Relaxed surfaces of PrGeO (R-3m)

Miller indices refer to the conventional cell with roughly a = 4.0 Å, c = 25.8 Å. A slab's termination, or an adsorbate's site, needn't be the most stable one. Unless it was free, the lattice is the bulk crystal's, which may come from another functional.

A (0001) slab (4 Ge, 4 O and 4 Pr atoms), relaxed in r2SCAN:
12
Lattice="3.9948 0 0 -1.9974 3.4596 0 0 0 31.2235" pbc="T T F"
O 0 0 7.864
Pr 1.997 1.153 8.425
Ge 0 2.306 10.708
Ge 1.997 1.153 11.782
Pr 0 2.306 14.092
O 0 0 14.693
O 0 2.306 16.53
Pr 0 0 17.132
Ge 1.997 1.153 19.441
Ge 0 0 20.516
Pr 1.997 1.153 22.799
O 0 2.306 23.359

A (01-12) slab (10 Ge, 10 O and 10 Pr atoms), relaxed in r2SCAN:
30
Lattice="3.9948 0 0 0 9.0482 0 0 0 30.5241" pbc="T T F"
Ge 1.997 8.231 7.857
O 0 3.435 7.962
Pr 0 5.717 8.487
Pr 1.997 2.532 8.684
Ge 0 8.908 9.214
O 1.997 4.906 9.427
O 1.997 2.469 11.081
Ge 0 7.378 11.256
Pr 1.997 4.821 11.761
Pr 0 1.597 12.045
Ge 1.997 8.089 12.623
O 0 3.942 12.711
O 0 1.58 14.452
Ge 1.997 6.464 14.582
Pr 0 3.926 15.099
Pr 1.997 0.713 15.425
Ge 0 7.223 15.942
O 1.997 3.059 16.072
O 1.997 0.697 17.813
Ge 0 5.598 17.901
Pr 1.997 3.042 18.479
Pr 0 8.866 18.763
Ge 1.997 6.309 19.268
O 0 2.169 19.444
O 0 8.781 21.097
Ge 1.997 4.779 21.31
Pr 0 2.107 21.841
Pr 1.997 7.97 22.038
O 1.997 1.204 22.563
Ge 0 5.456 22.667

A (01-15) slab (20 Ge, 20 O and 20 Pr atoms), relaxed in r2SCAN:
60
Lattice="7.9896 0 0 1.9974 10.4784 0 0 0 29.0875" pbc="T T F"
O 4.024 2.943 7.973
O 7.963 2.959 7.958
Ge 2.783 9.562 8.169
Ge 5.206 9.561 8.168
Pr 1.997 1.928 8.446
Pr 5.996 1.869 8.392
Pr 4.005 4.917 9.234
Pr 7.979 4.933 9.2
Ge 2.052 7.465 9.289
Ge 5.936 7.466 9.296
O 6.003 3.81 9.822
O 1.986 3.893 9.845
O 5.992 0.981 10.564
O 2 1.132 10.728
Ge 3.993 7.697 10.934
Ge 7.99 7.826 10.857
Pr 2.023 10.351 11.256
Pr 5.968 10.351 11.259
Pr 5.989 3.015 12.033
Pr 1.999 3.052 12.067
Ge 4.002 5.59 12.32
Ge 7.981 5.646 12.26
O 4.02 1.871 12.66
O 7.965 1.882 12.652
O 2.005 9.571 13.504
O 5.984 9.57 13.512
Ge 5.991 5.849 13.839
Ge 1.998 5.851 13.83
Pr 3.996 8.426 14.147
Pr 7.988 8.435 14.133
Pr 3.996 1.104 14.907
Pr 7.988 1.113 14.893
Ge 1.997 3.688 15.21
Ge 5.993 3.69 15.201
O 3.987 10.446 15.536
O 7.998 10.447 15.528
O 4.02 7.656 16.388
O 7.964 7.667 16.381
Ge 7.982 3.949 16.72
Ge 4.003 3.893 16.78
Pr 1.996 6.487 16.974
Pr 5.995 6.524 17.007
Pr 3.969 9.667 17.784
Pr 8.013 9.666 17.782
Ge 7.992 1.842 18.107
Ge 3.995 1.713 18.183
O 1.995 8.406 18.312
O 5.993 8.558 18.476
O 2.008 5.646 19.196
O 5.981 5.729 19.218
Ge 6.049 2.073 19.745
Ge 1.943 2.073 19.751
Pr 4.006 4.606 19.84
Pr 7.979 4.621 19.806
Pr 1.998 7.61 20.594
Pr 5.988 7.669 20.648
Ge 3.209 10.455 20.871
Ge 8.776 10.456 20.873
O 4.021 6.58 21.082
O 7.96 6.596 21.067

A (10-10) slab (18 Ge, 18 O and 18 Pr atoms), relaxed in r2SCAN:
54
Lattice="3.9948 0 0 0 26.2478 0 0 0 25.9388" pbc="T T F"
Ge 0 16.753 7.974
O 0 3.726 8.147
Pr 0 5.984 8.166
Ge 1.997 18.005 8.74
Ge 1.997 25.861 8.831
Pr 1.997 2.937 9.032
Pr 1.997 14.523 9.008
O 1.997 5.518 9.123
O 1.997 12.207 9.104
Ge 0 0.552 10.038
Ge 0 8.284 10.146
Pr 0 11.557 10.067
O 0 14.039 10.131
O 0 21.244 10.054
Pr 0 23.555 10.067
Pr 1.997 20.491 10.893
Ge 1.997 16.938 11.105
O 1.997 22.989 11.167
O 1.997 3.501 11.313
Ge 1.997 9.176 11.375
Pr 1.997 5.942 11.534
Ge 0 18.009 12.181
O 0 12.18 12.381
Pr 0 14.637 12.405
Ge 0 25.763 12.395
Pr 0 2.868 12.467
O 0 5.291 12.644
O 1.997 20.957 13.295
Ge 1.997 0.484 13.544
Pr 1.997 11.611 13.533
Pr 1.997 23.379 13.472
O 1.997 14.068 13.558
Ge 1.997 8.239 13.758
Pr 0 20.306 14.405
Ge 0 17.072 14.564
O 0 22.747 14.626
O 0 3.259 14.772
Ge 0 9.31 14.834
Pr 0 5.757 15.046
O 1.997 12.209 15.808
Ge 1.997 17.964 15.793
Pr 1.997 2.693 15.872
O 1.997 5.004 15.885
Pr 1.997 14.691 15.872
Ge 1.997 25.696 15.901
O 0 14.041 16.835
O 0 20.73 16.816
Pr 0 11.725 16.931
Pr 0 23.311 16.907
Ge 0 0.387 17.108
Ge 0 8.243 17.198
Pr 1.997 20.264 17.773
O 1.997 22.522 17.792
Ge 1.997 9.495 17.964
